Relaxed crystal structures

Ga2ZrO5 (P4/mmm), relaxed in r2SCAN:
{"group": "P4/mmm", "cell": {"a": 3.614, "c": 7.665}, "sites": [["Ga", "2g", 0, 0, 0.2735], ["Zr", "1c", 0.5, 0.5, 0], ["O", "1b", 0, 0, 0.5], ["O", "4i", 0, 0.5, 0.1668]]}

Ga2ZrO5 (P21/c), relaxed in r2SCAN:
{"group": "P2_1/c", "cell": {"a": 12.376, "b": 5.11, "c": 5.32, "beta": 96.27}, "sites": [["Ga", "4e", 0.0857, 0.5095, 0.7158], ["Ga", "4e", 0.2031, 0.4821, 0.2904], ["Zr", "4e", 0.4064, 0.5344, 0.7136], ["O", "4e", 0.0598, 0.3413, 0.3557], ["O", "4e", 0.1405, 0.8064, 0.5112], ["O", "4e", 0.2435, 0.3573, 0.6674], ["O", "4e", 0.3382, 0.8609, 0.8358], ["O", "4e", 0.4761, 0.26, 0.9785]]}

Ga2ZrO5 (P21/c), relaxed in r2SCAN:
{"group": "P2_1/c", "cell": {"a": 24.808, "b": 5.092, "c": 5.336, "beta": 96.6}, "sites": [["Ga", "4e", 0.0425, 0.4971, 0.7179], ["Ga", "4e", 0.1033, 0.5006, 0.2983], ["Ga", "4e", 0.1886, 0.0084, 0.2332], ["Ga", "4e", 0.2468, 0.9833, 0.81], ["Zr", "4e", 0.3487, 0.0361, 0.2359], ["Zr", "4e", 0.4427, 0.9627, 0.8054], ["O", "4e", 0.0285, 0.3499, 0.3493], ["O", "4e", 0.0732, 0.8038, 0.5072], ["O", "4e", 0.1165, 0.3477, 0.6636], ["O", "4e", 0.175, 0.8418, 0.8703], ["O", "4e", 0.2162, 0.306, 0.0285], ["O", "4e", 0.267, 0.8565, 0.1855], ["O", "4e", 0.3146, 0.3625, 0.3573], ["O", "4e", 0.3849, 0.7644, 0.5035], ["O", "4e", 0.4072, 0.2502, 0.55], ["O", "4e", 0.486, 0.6762, 0.6517]]}

Ga2ZrO5 (Pbam), relaxed in r2SCAN:
{"group": "Pbam", "cell": {"a": 7.103, "b": 8.222, "c": 5.718}, "sites": [["Zr", "4g", 0.1387, 0.1724, 0], ["Ga", "4f", 0, 0.5, 0.2542], ["Ga", "4h", 0.3845, 0.3472, 0.5], ["O", "4e", 0, 0, 0.2634], ["O", "4g", 0.1687, 0.4282, 0], ["O", "4h", 0.1385, 0.4009, 0.5], ["O", "8i", 0.3682, 0.206, 0.2305]]}

Ga2ZrO5 (C2/c), relaxed in r2SCAN:
{"group": "C2/c", "cell": {"a": 10.011, "b": 5.231, "c": 7.169, "beta": 109.94}, "sites": [["Zr", "4b", 0, 0.5, 0], ["Ga", "8f", 0.1344, 0.0052, 0.7183], ["O", "4e", 0, 0.2891, 0.25], ["O", "8f", 0.0846, 0.15, 0.9436], ["O", "8f", 0.1936, 0.3366, 0.6618]]}

Ga2TiO5 (C2/c), relaxed in r2SCAN:
{"group": "C2/c", "cell": {"a": 9.966, "b": 4.98, "c": 6.964, "beta": 110.37}, "sites": [["Ti", "4b", 0, 0.5, 0], ["Ga", "8f", 0.1367, 0.0023, 0.7265], ["O", "4e", 0, 0.3021, 0.25], ["O", "8f", 0.0856, 0.1652, 0.9498], ["O", "8f", 0.185, 0.3454, 0.6494]]}

Ga2ZrO5 (P2/c), relaxed in r2SCAN:
{"group": "P2/c", "cell": {"a": 30.953, "b": 5.064, "c": 5.35, "beta": 91.68}, "sites": [["Ga", "4g", 0.0242, 0.2509, 0.0284], ["Ga", "4g", 0.0919, 0.248, 0.4292], ["Ga", "4g", 0.1405, 0.2506, 0.9866], ["Ga", "4g", 0.2085, 0.7584, 0.8866], ["Ga", "4g", 0.255, 0.7341, 0.4417], ["Zr", "4g", 0.3364, 0.7862, 0.8263], ["Zr", "4g", 0.4128, 0.7131, 0.3523], ["Zr", "2f", 0.5, 0.7912, 0.75], ["O", "2e", 0, 0.9463, 0.25], ["O", "4g", 0.0352, 0.4014, 0.39], ["O", "4g", 0.0809, 0.0993, 0.0673], ["O", "4g", 0.1164, 0.5536, 0.2071], ["O", "4g", 0.151, 0.0976, 0.3462], ["O", "4g", 0.1976, 0.5916, 0.5293], ["O", "4g", 0.2305, 0.0557, 0.6711], ["O", "4g", 0.2712, 0.605, 0.8065], ["O", "4g", 0.309, 0.1122, 0.9625], ["O", "4g", 0.3676, 0.5113, 0.0713], ["O", "4g", 0.3822, 0.0047, 0.1246], ["O", "4g", 0.4529, 0.4918, 0.1322], ["O", "4g", 0.4616, 0.0331, 0.9418]]}

Ga2ZrO5 (C2/c), relaxed in r2SCAN:
{"group": "C2/c", "cell": {"a": 7.404, "b": 8.506, "c": 7.191, "beta": 117.64}, "sites": [["Zr", "4e", 0, 0.1905, 0.25], ["Ga", "4b", 0.5, 0, 0.5], ["Ga", "4e", 0, 0.1494, 0.75], ["O", "4e", 0.5, 0.0666, 0.75], ["O", "8f", 0.1984, -0.0101, 0.852], ["O", "8f", 0.4851, 0.2421, 0.4602]]}

Ga2ZrO5 (C2/m), relaxed in r2SCAN:
{"group": "C2/m", "cell": {"a": 10.071, "b": 3.846, "c": 10.015, "beta": 84.13}, "sites": [["Zr", "4i", 0.133, 0, 0.5843], ["Ga", "4i", 0.1381, 0, 0.9417], ["Ga", "4i", 0.1771, 0, 0.2246], ["O", "4i", 0.7526, 0, 0.2445], ["O", "4i", 0.0375, 0, 0.1171], ["O", "4i", 0.0658, 0, 0.3861], ["O", "4i", 0.3051, 0, 0.0686], ["O", "4i", 0.3133, 0, 0.4325]]}

Ga2ZrO5 (P2/c), relaxed in r2SCAN:
{"group": "P2/c", "cell": {"a": 24.378, "b": 5.006, "c": 5.324, "beta": 93.04}, "sites": [["Ga", "4g", 0.0313, 0.2502, 0.0332], ["Ga", "4g", 0.1175, 0.2491, 0.441], ["Ga", "4g", 0.1807, 0.2497, 0.0075], ["Ga", "4g", 0.2646, 0.2589, 0.4139], ["Zr", "4g", 0.3458, 0.2247, 0.9918], ["Zr", "4g", 0.4488, 0.2296, 0.4555], ["O", "2e", 0, 0.9465, 0.25], ["O", "2f", 0.5, 0.949, 0.25], ["O", "4g", 0.0452, 0.4019, 0.3943], ["O", "4g", 0.1036, 0.0992, 0.0796], ["O", "4g", 0.1494, 0.4458, 0.7242], ["O", "4g", 0.1933, 0.0994, 0.3682], ["O", "4g", 0.2541, 0.3997, 0.0597], ["O", "4g", 0.294, 0.055, 0.6979], ["O", "4g", 0.348, 0.3944, 0.3582], ["O", "4g", 0.3972, 0.0503, 0.7238], ["O", "4g", 0.4493, 0.3999, 0.0989]]}
